Relaxed structures from a DFT study of Cu at the Σ7 (321)[-111] symmetric tilt grain boundary in fcc Al

They can include metastable forms and reference structures, such as a clean host or a free molecule. Learned potentials proposed many of the starting structures, and made any amorphous part.

A slab (207 Al and 1 Cu atoms), relaxed in r2SCAN with the first 28 atoms held:
208
Lattice="9.2253 -4.3147 0 9.2253 8.6294 0 0 0 40.41" pbc="T T F"
Al 3.699 -1.027 18.576
Al 10.617 -1.028 18.576
Al 8.311 3.287 18.576
Al 15.23 3.287 18.576
Al 6.041 -2.307 19.231
Al 3.735 2.008 19.231
Al 10.653 2.007 19.231
Al 8.347 6.322 19.231
Al 5.866 0.366 19.706
Al 12.784 0.365 19.706
Al 10.478 4.68 19.706
Al 17.397 4.68 19.706
Al 3.16 0.007 20.897
Al 10.079 0.006 20.897
Al 7.773 4.321 20.897
Al 14.691 4.321 20.897
Al 10.193 -2.699 21.047
Al 7.887 1.616 21.047
Al 14.806 1.616 21.047
Al 12.5 5.931 21.047
Al 7.665 -1.25 21.427
Al 5.358 3.065 21.427
Al 12.277 3.064 21.427
Al 9.971 7.379 21.427
Al 5.53 0.361 22.353
Al 12.448 0.361 22.353
Al 10.142 4.676 22.353
Al 17.061 4.675 22.353
Al 3.751 0.065 6.525
Al 10.67 0.066 6.526
Al 8.363 4.381 6.524
Al 15.283 4.38 6.525
Al 5.966 -1.529 6.972
Al 3.659 2.785 6.973
Al 10.577 2.786 6.972
Al 8.272 7.1 6.972
Al 8.312 -3.061 7.523
Al 6.005 1.253 7.524
Al 12.925 1.253 7.522
Al 10.618 5.568 7.522
Al 1.373 -0.305 7.89
Al 8.292 -0.304 7.891
Al 5.986 4.011 7.89
Al 12.905 4.01 7.89
Al 10.595 -1.875 8.522
Al 8.289 2.441 8.522
Al 15.208 2.44 8.521
Al 12.902 6.755 8.521
Al 3.688 0.908 9.127
Al 10.607 0.909 9.127
Al 8.301 5.224 9.126
Al 15.22 5.224 9.126
Al 6.01 -0.638 9.645
Al 12.929 -0.638 9.645
Al 10.623 3.677 9.645
Al 17.542 3.677 9.645
Al 8.314 -2.165 10.158
Al 6.008 2.15 10.158
Al 12.927 2.149 10.158
Al 10.621 6.464 10.158
Al 1.387 0.579 10.659
Al 8.306 0.579 10.659
Al 6 4.894 10.658
Al 12.919 4.894 10.658
Al 3.711 -0.956 11.2
Al 10.63 -0.956 11.2
Al 8.323 3.359 11.199
Al 15.242 3.359 11.2
Al 6.012 -2.485 11.764
Al 3.706 1.83 11.764
Al 10.624 1.829 11.764
Al 8.318 6.144 11.764
Al 6.014 0.298 12.296
Al 12.933 0.298 12.296
Al 10.627 4.613 12.296
Al 17.545 4.613 12.296
Al 8.32 -1.246 12.822
Al 6.014 3.07 12.822
Al 12.932 3.069 12.822
Al 10.626 7.383 12.822
Al 10.621 -2.794 13.339
Al 8.315 1.52 13.339
Al 15.234 1.52 13.339
Al 12.927 5.834 13.339
Al 3.7 -0.021 13.886
Al 10.618 -0.021 13.886
Al 8.312 4.294 13.886
Al 15.231 4.294 13.886
Al 6.007 -1.552 14.426
Al 3.701 2.763 14.427
Al 10.62 2.763 14.426
Al 8.314 7.078 14.425
Al 8.298 -3.09 14.959
Al 5.992 1.225 14.959
Al 12.911 1.225 14.959
Al 10.605 5.539 14.959
Al 1.397 -0.316 15.502
Al 8.315 -0.316 15.502
Al 6.01 3.999 15.502
Al 12.929 3.999 15.503
Al 10.61 -1.894 15.998
Al 8.303 2.42 15.998
Al 15.223 2.421 15.997
Al 12.917 6.735 15.997
Al 3.676 0.922 16.573
Al 10.596 0.922 16.572
Al 8.29 5.236 16.572
Al 15.208 5.236 16.572
Al 6.022 -0.601 17.06
Al 12.941 -0.6 17.059
Al 10.635 3.714 17.06
Al 17.553 3.714 17.059
Al 8.305 -2.162 17.617
Al 6 2.153 17.617
Al 12.918 2.153 17.617
Al 10.613 6.467 17.616
Al 1.404 0.542 18.347
Al 8.323 0.543 18.346
Al 6.016 4.858 18.346
Al 12.936 4.856 18.348
Al 5.524 -2.398 22.798
Al 3.217 1.913 22.798
Al 10.136 1.915 22.799
Al 7.83 6.229 22.802
Al 3.211 -0.959 23.373
Al 10.126 -0.962 23.373
Al 7.821 3.354 23.377
Al 14.74 3.354 23.374
Al 0.937 0.594 23.8
Al 7.855 0.593 23.798
Al 5.551 4.908 23.797
Al 12.47 4.91 23.796
Al 7.839 -2.138 24.387
Al 5.534 2.174 24.385
Al 12.455 2.176 24.383
Al 10.149 6.494 24.384
Al 5.539 -0.601 24.96
Al 12.455 -0.605 24.952
Al 10.15 3.714 24.952
Al 17.067 3.715 24.954
Al 10.156 0.931 25.449
Al 3.236 0.929 25.456
Al 7.848 5.247 25.453
Al 14.765 5.248 25.454
Al 10.157 -1.864 25.995
Al 7.851 2.453 26.001
Al 14.772 2.454 25.997
Al 12.461 6.771 26
Al 0.943 -0.305 26.531
Al 7.868 -0.303 26.536
Al 5.555 4.008 26.522
Al 12.473 4.01 26.525
Al 7.855 -3.079 27.07
Al 5.553 1.235 27.079
Al 12.47 1.236 27.061
Al 10.158 5.545 27.068
Al 5.56 -1.537 27.606
Al 3.252 2.771 27.599
Al 10.169 2.767 27.601
Al 7.868 7.085 27.596
Al 3.261 0.003 28.128
Al 10.186 -0.003 28.109
Al 7.869 4.303 28.126
Al 14.791 4.314 28.118
Al 14.785 1.53 28.649
Al 12.474 5.845 28.648
Al 10.166 -2.774 28.66
Al 7.867 1.513 28.678
Al 7.868 -1.227 29.22
Al 5.564 3.069 29.203
Al 12.486 3.06 29.213
Al 10.178 7.383 29.215
Al 5.588 0.284 29.776
Al 12.457 0.283 29.759
Al 10.159 4.594 29.759
Al 17.08 4.605 29.758
Al 5.55 -2.473 30.246
Al 10.151 1.847 30.249
Al 3.257 1.856 30.262
Al 7.865 6.157 30.256
Al 3.261 -0.934 30.767
Al 10.13 -0.909 30.778
Al 7.872 3.335 30.766
Al 14.792 3.369 30.771
Cu 7.904 0.633 31.17
Al 0.932 0.628 31.29
Al 5.553 4.91 31.283
Al 12.469 4.925 31.29
Al 7.827 -2.138 31.865
Al 5.585 2.107 31.873
Al 12.446 2.137 31.898
Al 10.144 6.461 31.899
Al 5.553 -0.6 32.498
Al 12.455 -0.606 32.513
Al 10.166 3.723 32.53
Al 17.069 3.721 32.53
Al 3.265 0.96 32.884
Al 10.139 0.959 32.85
Al 7.864 5.254 32.88
Al 14.784 5.269 32.882
Al 10.117 -1.829 33.435
Al 7.849 2.457 33.402
Al 14.752 2.468 33.44
Al 12.442 6.813 33.439
Al 7.907 -0.207 33.777
Al 1.005 -0.226 33.889
Al 5.618 4.039 33.87
Al 12.547 4.085 33.897

A slab (208 Al and 1 Cu atoms), relaxed in r2SCAN with the first 28 atoms held:
209
Lattice="9.2253 -4.3147 0 9.2253 8.6294 0 0 0 40.41" pbc="T T F"
Al 3.699 -1.027 18.576
Al 10.617 -1.028 18.576
Al 8.311 3.287 18.576
Al 15.23 3.287 18.576
Al 6.041 -2.307 19.231
Al 3.735 2.008 19.231
Al 10.653 2.007 19.231
Al 8.347 6.322 19.231
Al 5.866 0.366 19.706
Al 12.784 0.365 19.706
Al 10.478 4.68 19.706
Al 17.397 4.68 19.706
Al 3.16 0.007 20.897
Al 10.079 0.006 20.897
Al 7.773 4.321 20.897
Al 14.691 4.321 20.897
Al 10.193 -2.699 21.047
Al 7.887 1.616 21.047
Al 14.806 1.616 21.047
Al 12.5 5.931 21.047
Al 7.665 -1.25 21.427
Al 5.358 3.065 21.427
Al 12.277 3.064 21.427
Al 9.971 7.379 21.427
Al 5.53 0.361 22.353
Al 12.448 0.361 22.353
Al 10.142 4.676 22.353
Al 17.061 4.675 22.353
Al 3.753 0.064 6.525
Al 10.672 0.065 6.524
Al 8.366 4.38 6.525
Al 15.285 4.38 6.524
Al 5.967 -1.53 6.972
Al 3.661 2.784 6.972
Al 10.581 2.785 6.972
Al 8.274 7.099 6.973
Al 8.314 -3.062 7.523
Al 6.008 1.252 7.523
Al 12.927 1.253 7.521
Al 10.621 5.567 7.523
Al 1.375 -0.305 7.891
Al 8.295 -0.305 7.891
Al 5.988 4.01 7.89
Al 12.908 4.01 7.89
Al 10.597 -1.875 8.521
Al 8.291 2.439 8.521
Al 15.209 2.44 8.521
Al 12.903 6.754 8.521
Al 3.689 0.908 9.127
Al 10.609 0.908 9.126
Al 8.302 5.222 9.127
Al 15.221 5.223 9.126
Al 6.012 -0.639 9.646
Al 12.931 -0.639 9.645
Al 10.625 3.676 9.645
Al 17.543 3.676 9.646
Al 8.316 -2.166 10.159
Al 6.01 2.149 10.158
Al 12.929 2.149 10.157
Al 10.622 6.463 10.159
Al 1.388 0.579 10.659
Al 8.308 0.579 10.658
Al 6.001 4.893 10.658
Al 12.92 4.894 10.658
Al 3.712 -0.956 11.2
Al 10.631 -0.956 11.199
Al 8.325 3.358 11.2
Al 15.244 3.358 11.199
Al 6.012 -2.486 11.765
Al 3.707 1.829 11.764
Al 10.625 1.829 11.764
Al 8.319 6.144 11.764
Al 6.015 0.297 12.296
Al 12.934 0.298 12.296
Al 10.628 4.612 12.296
Al 17.546 4.612 12.297
Al 8.321 -1.246 12.822
Al 6.015 3.069 12.822
Al 12.933 3.069 12.822
Al 10.627 7.383 12.822
Al 10.622 -2.795 13.339
Al 8.316 1.519 13.339
Al 15.235 1.519 13.339
Al 12.929 5.834 13.339
Al 3.701 -0.021 13.886
Al 10.619 -0.021 13.886
Al 8.312 4.293 13.885
Al 15.232 4.293 13.886
Al 6.008 -1.552 14.426
Al 3.702 2.763 14.426
Al 10.62 2.762 14.426
Al 8.314 7.077 14.426
Al 8.299 -3.09 14.959
Al 5.992 1.225 14.96
Al 12.911 1.224 14.959
Al 10.605 5.539 14.959
Al 1.398 -0.316 15.502
Al 8.316 -0.316 15.503
Al 6.01 3.999 15.502
Al 12.929 3.998 15.502
Al 10.611 -1.894 15.998
Al 8.305 2.421 15.998
Al 15.224 2.421 15.997
Al 12.917 6.735 15.998
Al 3.677 0.922 16.573
Al 10.596 0.921 16.573
Al 8.29 5.236 16.572
Al 15.208 5.236 16.572
Al 6.022 -0.601 17.06
Al 12.941 -0.6 17.06
Al 10.634 3.714 17.06
Al 17.553 3.714 17.06
Al 8.305 -2.163 17.616
Al 6 2.152 17.616
Al 12.919 2.152 17.616
Al 10.612 6.466 17.616
Al 1.403 0.542 18.348
Al 8.322 0.542 18.346
Al 6.016 4.856 18.349
Al 12.935 4.857 18.347
Al 5.524 -2.398 22.803
Al 3.217 1.914 22.799
Al 10.135 1.915 22.801
Al 7.829 6.231 22.8
Al 3.208 -0.959 23.375
Al 10.126 -0.958 23.376
Al 7.819 3.354 23.372
Al 14.736 3.355 23.373
Al 0.938 0.597 23.802
Al 7.856 0.596 23.797
Al 5.549 4.911 23.798
Al 12.468 4.912 23.794
Al 7.841 -2.136 24.385
Al 5.534 2.176 24.383
Al 12.449 2.178 24.383
Al 10.148 6.493 24.384
Al 5.537 -0.6 24.959
Al 12.452 -0.604 24.95
Al 10.143 3.711 24.956
Al 17.067 3.714 24.954
Al 7.844 5.245 25.45
Al 3.233 0.931 25.453
Al 10.148 0.929 25.46
Al 14.765 5.251 25.453
Al 10.155 -1.856 26.001
Al 7.845 2.454 26.001
Al 14.766 2.457 25.995
Al 12.463 6.773 25.999
Al 0.944 -0.299 26.529
Al 7.86 -0.304 26.529
Al 5.552 4.007 26.519
Al 12.469 4.017 26.509
Al 7.856 -3.074 27.07
Al 5.548 1.232 27.071
Al 12.459 1.231 27.058
Al 10.158 5.553 27.065
Al 5.563 -1.538 27.618
Al 3.251 2.771 27.594
Al 10.159 2.768 27.61
Al 7.868 7.093 27.595
Al 3.261 0.002 28.129
Al 10.175 0.001 28.145
Al 7.866 4.316 28.124
Al 14.792 4.324 28.12
Al 14.786 1.531 28.633
Al 10.174 -2.769 28.665
Al 7.863 1.528 28.665
Al 12.481 5.851 28.66
Al 7.878 -1.249 29.232
Al 5.565 3.056 29.211
Al 12.482 3.084 29.159
Al 10.182 7.386 29.215
Al 12.471 0.266 29.738
Al 5.561 0.282 29.786
Al 10.157 4.601 29.751
Al 17.092 4.611 29.758
Al 7.862 6.174 30.25
Al 5.553 -2.468 30.285
Al 3.254 1.832 30.254
Al 10.162 1.841 30.302
Al 14.804 3.388 30.744
Al 3.264 -0.948 30.788
Al 10.179 -0.912 30.833
Al 7.858 3.377 30.775
Al 0.945 0.617 31.298
Al 7.87 0.617 31.32
Al 5.554 4.922 31.272
Al 12.454 4.919 31.31
Al 12.48 2.186 31.719
Al 7.83 -2.176 31.919
Al 5.53 2.137 31.921
Al 10.139 6.465 31.885
Al 12.452 -0.674 32.491
Al 10.111 3.742 32.486
Al 17.101 3.735 32.522
Al 5.541 -0.624 32.57
Al 3.256 0.912 32.904
Al 14.748 5.237 32.93
Al 7.851 5.275 32.888
Al 10.302 1.022 33.076
Al 14.834 2.519 33.408
Al 10.129 -1.864 33.467
Al 7.827 2.488 33.469
Al 12.422 6.728 33.473
Al 1.012 -0.27 33.904
Al 7.967 -0.225 33.897
Al 12.477 3.896 33.903
Al 5.587 4.101 33.898
Cu 12.769 1.307 33.959

A slab (207 Al and 1 Cu atoms), relaxed in r2SCAN with the first 28 atoms held:
208
Lattice="9.2253 -4.3147 0 9.2253 8.6294 0 0 0 40.41" pbc="T T F"
Al 3.699 -1.027 18.576
Al 10.617 -1.028 18.576
Al 8.311 3.287 18.576
Al 15.23 3.287 18.576
Al 6.041 -2.307 19.231
Al 3.735 2.008 19.231
Al 10.653 2.007 19.231
Al 8.347 6.322 19.231
Al 5.866 0.366 19.706
Al 12.784 0.365 19.706
Al 10.478 4.68 19.706
Al 17.397 4.68 19.706
Al 3.16 0.007 20.897
Al 10.079 0.006 20.897
Al 7.773 4.321 20.897
Al 14.691 4.321 20.897
Al 10.193 -2.699 21.047
Al 7.887 1.616 21.047
Al 14.806 1.616 21.047
Al 12.5 5.931 21.047
Al 7.665 -1.25 21.427
Al 5.358 3.065 21.427
Al 12.277 3.064 21.427
Al 9.971 7.379 21.427
Al 5.53 0.361 22.353
Al 12.448 0.361 22.353
Al 10.142 4.676 22.353
Al 17.061 4.675 22.353
Al 3.76 0.071 6.521
Al 8.372 4.336 6.534
Al 15.27 4.377 6.516
Al 5.998 -1.512 6.97
Cu 10.834 0.072 6.973
Al 10.547 2.678 7.007
Al 3.647 2.793 6.971
Al 8.262 7.075 6.966
Al 8.299 -3.073 7.512
Al 12.93 1.247 7.484
Al 6.019 1.255 7.522
Al 10.615 5.541 7.513
Al 8.375 -0.271 7.835
Al 1.366 -0.321 7.87
Al 5.982 4.006 7.9
Al 12.895 4.003 7.883
Al 10.581 -1.894 8.482
Al 15.195 2.433 8.51
Al 12.902 6.752 8.5
Al 8.264 2.449 8.56
Al 3.685 0.92 9.119
Al 8.291 5.226 9.128
Al 15.215 5.221 9.116
Al 10.59 0.938 9.212
Al 6.015 -0.636 9.628
Al 12.918 -0.631 9.646
Al 10.613 3.679 9.643
Al 17.538 3.672 9.638
Al 8.318 -2.158 10.135
Al 10.622 6.464 10.147
Al 5.999 2.15 10.169
Al 12.926 2.161 10.157
Al 1.383 0.579 10.648
Al 8.293 0.576 10.662
Al 5.992 4.898 10.66
Al 12.916 4.898 10.653
Al 3.71 -0.957 11.186
Al 10.623 -0.968 11.207
Al 8.317 3.368 11.216
Al 15.239 3.36 11.195
Al 6.013 -2.484 11.753
Al 3.7 1.827 11.763
Al 10.623 1.837 11.788
Al 8.315 6.149 11.763
Al 6.008 0.295 12.296
Al 12.926 0.3 12.297
Al 10.624 4.618 12.296
Al 17.545 4.617 12.289
Al 8.314 -1.247 12.818
Al 6.008 3.071 12.827
Al 12.932 3.071 12.823
Al 10.626 7.387 12.815
Al 10.619 -2.798 13.337
Al 8.31 1.52 13.341
Al 15.232 1.523 13.339
Al 12.927 5.837 13.333
Al 3.697 -0.02 13.881
Al 10.617 -0.024 13.884
Al 8.309 4.297 13.89
Al 15.23 4.295 13.881
Al 6.004 -1.555 14.422
Al 3.7 2.761 14.426
Al 10.617 2.766 14.438
Al 8.315 7.08 14.423
Al 8.297 -3.09 14.957
Al 5.989 1.223 14.959
Al 12.911 1.225 14.962
Al 10.605 5.543 14.96
Al 1.396 -0.317 15.5
Al 8.315 -0.317 15.498
Al 6.009 3.998 15.506
Al 12.927 4.002 15.501
Al 10.608 -1.895 15.995
Al 8.301 2.419 16
Al 15.225 2.421 15.997
Al 12.917 6.737 15.996
Al 3.676 0.921 16.571
Al 10.592 0.921 16.576
Al 8.29 5.237 16.572
Al 15.208 5.237 16.572
Al 6.022 -0.6 17.058
Al 12.94 -0.601 17.06
Al 10.635 3.717 17.063
Al 17.554 3.715 17.06
Al 8.305 -2.163 17.615
Al 5.999 2.152 17.617
Al 12.917 2.153 17.615
Al 10.612 6.468 17.617
Al 1.404 0.542 18.348
Al 8.322 0.542 18.35
Al 6.016 4.859 18.346
Al 12.937 4.858 18.345
Al 5.524 -2.399 22.801
Al 3.217 1.916 22.8
Al 10.136 1.915 22.8
Al 7.831 6.23 22.801
Al 3.207 -0.96 23.375
Al 10.126 -0.96 23.375
Al 7.819 3.355 23.375
Al 14.739 3.355 23.375
Al 0.937 0.594 23.8
Al 7.856 0.594 23.799
Al 5.55 4.91 23.798
Al 12.469 4.909 23.798
Al 7.84 -2.138 24.385
Al 5.533 2.178 24.384
Al 12.452 2.176 24.384
Al 10.147 6.492 24.386
Al 5.535 -0.602 24.955
Al 12.453 -0.603 24.954
Al 10.148 3.712 24.954
Al 17.067 3.712 24.955
Al 3.232 0.931 25.454
Al 10.152 0.931 25.454
Al 7.845 5.245 25.454
Al 14.764 5.246 25.454
Al 10.155 -1.86 25.999
Al 7.849 2.454 25.999
Al 14.768 2.455 26
Al 12.462 6.769 26
Al 0.941 -0.306 26.526
Al 7.86 -0.306 26.526
Al 5.554 4.009 26.525
Al 12.473 4.009 26.526
Al 7.853 -3.081 27.067
Al 5.547 1.234 27.069
Al 12.465 1.234 27.068
Al 10.16 5.549 27.068
Al 5.559 -1.542 27.603
Al 3.251 2.773 27.602
Al 10.171 2.772 27.602
Al 7.864 7.087 27.602
Al 3.258 -0.001 28.125
Al 10.177 -0.001 28.125
Al 7.871 4.314 28.124
Al 14.79 4.315 28.126
Al 10.172 -2.786 28.655
Al 7.867 1.529 28.655
Al 14.785 1.529 28.655
Al 12.479 5.844 28.656
Al 7.875 -1.252 29.216
Al 5.569 3.064 29.216
Al 12.488 3.063 29.216
Al 10.182 7.378 29.216
Al 5.551 0.282 29.762
Al 12.471 0.282 29.762
Al 10.164 4.598 29.762
Al 17.084 4.597 29.763
Al 5.559 -2.465 30.264
Al 3.251 1.849 30.262
Al 10.171 1.849 30.261
Al 7.865 6.165 30.262
Al 3.258 -0.94 30.776
Al 10.177 -0.941 30.776
Al 7.871 3.375 30.775
Al 14.79 3.375 30.775
Al 0.939 0.611 31.296
Al 7.857 0.61 31.294
Al 5.552 4.925 31.294
Al 12.471 4.925 31.295
Al 7.842 -2.175 31.902
Al 5.535 2.14 31.899
Al 12.454 2.14 31.899
Al 10.148 6.456 31.901
Al 5.542 -0.603 32.533
Al 12.461 -0.603 32.531
Al 10.154 3.713 32.532
Al 17.074 3.712 32.534
Al 3.253 0.951 32.897
Al 10.171 0.951 32.894
Al 7.865 5.266 32.897
Al 14.785 5.266 32.898
Al 7.827 2.483 33.449
Al 14.746 2.482 33.449
Al 10.135 -1.831 33.453
Al 12.441 6.797 33.451
Al 1.003 -0.237 33.899
Al 7.922 -0.237 33.898
Al 5.615 4.077 33.896
Al 12.534 4.077 33.897

A slab (207 Al and 1 Cu atoms), relaxed in r2SCAN with the first 28 atoms held:
208
Lattice="9.2253 -4.3147 0 9.2253 8.6294 0 0 0 40.41" pbc="T T F"
Al 3.699 -1.027 18.576
Al 10.617 -1.028 18.576
Al 8.311 3.287 18.576
Al 15.23 3.287 18.576
Al 6.041 -2.307 19.231
Al 3.735 2.008 19.231
Al 10.653 2.007 19.231
Al 8.347 6.322 19.231
Al 5.866 0.366 19.706
Al 12.784 0.365 19.706
Al 10.478 4.68 19.706
Al 17.397 4.68 19.706
Al 3.16 0.007 20.897
Al 10.079 0.006 20.897
Al 7.773 4.321 20.897
Al 14.691 4.321 20.897
Al 10.193 -2.699 21.047
Al 7.887 1.616 21.047
Al 14.806 1.616 21.047
Al 12.5 5.931 21.047
Al 7.665 -1.25 21.427
Al 5.358 3.065 21.427
Al 12.277 3.064 21.427
Al 9.971 7.379 21.427
Al 5.53 0.361 22.353
Al 12.448 0.361 22.353
Al 10.142 4.676 22.353
Al 17.061 4.675 22.353
Al 3.75 0.064 6.525
Al 10.669 0.064 6.526
Al 8.362 4.379 6.525
Al 15.282 4.379 6.524
Al 5.964 -1.531 6.972
Al 3.658 2.784 6.973
Al 10.576 2.784 6.973
Al 8.27 7.098 6.971
Al 8.311 -3.063 7.523
Al 6.004 1.252 7.525
Al 12.924 1.252 7.524
Al 10.617 5.566 7.524
Al 1.372 -0.306 7.891
Al 8.291 -0.306 7.892
Al 5.985 4.009 7.891
Al 12.904 4.009 7.891
Al 10.594 -1.877 8.522
Al 8.287 2.439 8.522
Al 15.207 2.439 8.521
Al 12.901 6.753 8.522
Al 3.687 0.907 9.127
Al 10.606 0.907 9.127
Al 8.3 5.222 9.127
Al 15.219 5.222 9.126
Al 6.01 -0.64 9.646
Al 12.928 -0.639 9.646
Al 10.622 3.676 9.646
Al 17.541 3.675 9.645
Al 8.314 -2.167 10.158
Al 6.007 2.148 10.159
Al 12.926 2.149 10.159
Al 10.62 6.463 10.158
Al 1.386 0.578 10.659
Al 8.305 0.578 10.659
Al 5.999 4.893 10.659
Al 12.919 4.892 10.659
Al 3.71 -0.958 11.2
Al 10.629 -0.957 11.2
Al 8.323 3.358 11.2
Al 15.242 3.357 11.2
Al 6.011 -2.487 11.764
Al 3.705 1.828 11.764
Al 10.624 1.828 11.765
Al 8.317 6.143 11.765
Al 6.013 0.297 12.296
Al 12.932 0.297 12.297
Al 10.626 4.612 12.296
Al 17.545 4.611 12.296
Al 8.32 -1.247 12.823
Al 6.013 3.068 12.823
Al 12.932 3.068 12.823
Al 10.626 7.382 12.822
Al 10.621 -2.796 13.339
Al 8.314 1.519 13.34
Al 15.233 1.519 13.34
Al 12.927 5.833 13.339
Al 3.7 -0.022 13.886
Al 10.618 -0.022 13.886
Al 8.312 4.293 13.886
Al 15.231 4.293 13.886
Al 6.007 -1.552 14.426
Al 3.701 2.762 14.426
Al 10.619 2.762 14.426
Al 8.313 7.077 14.426
Al 8.298 -3.09 14.96
Al 5.992 1.224 14.959
Al 12.911 1.224 14.959
Al 10.605 5.539 14.96
Al 1.397 -0.317 15.502
Al 8.315 -0.316 15.502
Al 6.009 3.998 15.502
Al 12.928 3.998 15.503
Al 10.61 -1.896 15.998
Al 8.303 2.42 15.998
Al 15.223 2.419 15.998
Al 12.916 6.734 15.998
Al 3.677 0.921 16.573
Al 10.595 0.921 16.572
Al 8.289 5.236 16.572
Al 15.208 5.236 16.572
Al 6.022 -0.601 17.059
Al 12.94 -0.601 17.06
Al 10.634 3.713 17.06
Al 17.553 3.713 17.06
Al 8.305 -2.163 17.616
Al 6 2.152 17.615
Al 12.918 2.152 17.616
Al 10.612 6.466 17.617
Al 1.404 0.541 18.348
Al 8.322 0.542 18.346
Al 6.016 4.857 18.346
Al 12.936 4.857 18.348
Al 5.523 -2.4 22.798
Al 3.216 1.915 22.798
Al 10.135 1.917 22.797
Al 7.831 6.231 22.799
Al 3.207 -0.96 23.375
Al 10.125 -0.96 23.374
Al 7.819 3.355 23.374
Al 14.74 3.355 23.374
Al 0.936 0.595 23.8
Al 7.854 0.594 23.798
Al 5.55 4.909 23.797
Al 12.469 4.91 23.8
Al 7.838 -2.139 24.385
Al 5.532 2.176 24.38
Al 12.454 2.177 24.384
Al 10.148 6.492 24.389
Al 5.534 -0.602 24.954
Al 12.453 -0.605 24.951
Al 10.148 3.713 24.953
Al 17.067 3.713 24.956
Al 3.231 0.929 25.451
Al 10.151 0.93 25.451
Al 7.846 5.246 25.452
Al 14.764 5.247 25.457
Al 10.153 -1.862 25.997
Al 7.846 2.455 25.995
Al 14.769 2.458 26
Al 12.46 6.769 26.003
Al 0.94 -0.306 26.531
Al 7.858 -0.307 26.527
Al 5.553 4.011 26.521
Al 12.473 4.011 26.531
Al 7.851 -3.081 27.07
Al 5.544 1.234 27.067
Al 12.468 1.236 27.061
Al 10.16 5.551 27.075
Al 5.555 -1.54 27.603
Al 3.249 2.77 27.595
Al 10.169 2.776 27.594
Al 7.867 7.091 27.606
Al 3.257 -0.001 28.127
Al 10.174 -0.001 28.115
Al 7.871 4.321 28.118
Al 14.789 4.317 28.13
Al 7.861 1.533 28.643
Al 10.173 -2.785 28.654
Al 14.787 1.535 28.652
Al 12.476 5.84 28.664
Al 7.872 -1.254 29.215
Al 5.564 3.068 29.207
Al 12.485 3.055 29.23
Al 10.186 7.377 29.229
Al 12.472 0.287 29.739
Al 5.542 0.286 29.766
Al 10.163 4.6 29.766
Al 17.081 4.598 29.77
Al 10.165 1.86 30.233
Al 5.555 -2.46 30.27
Al 3.243 1.866 30.266
Al 7.868 6.171 30.269
Al 3.252 -0.93 30.787
Al 10.16 -0.921 30.77
Al 7.851 3.394 30.755
Al 14.781 3.37 30.785
Al 0.93 0.631 31.304
Al 7.863 0.628 31.26
Al 5.527 4.934 31.296
Al 12.468 4.922 31.302
Al 7.831 -2.182 31.905
Al 12.394 2.116 31.93
Al 5.535 2.154 31.893
Al 10.155 6.447 31.924
Al 12.425 -0.566 32.52
Al 10.158 3.651 32.522
Al 5.584 -0.583 32.562
Cu 10.121 0.92 32.583
Al 17.07 3.702 32.551
Al 3.262 0.972 32.9
Al 7.869 5.242 32.895
Al 14.777 5.262 32.898
Al 10.153 -1.786 33.427
Al 7.857 2.461 33.409
Al 14.723 2.472 33.448
Al 12.457 6.822 33.454
Al 8.034 -0.196 33.833
Al 1.008 -0.218 33.898
Al 5.613 4.066 33.89
Al 12.525 4.096 33.903
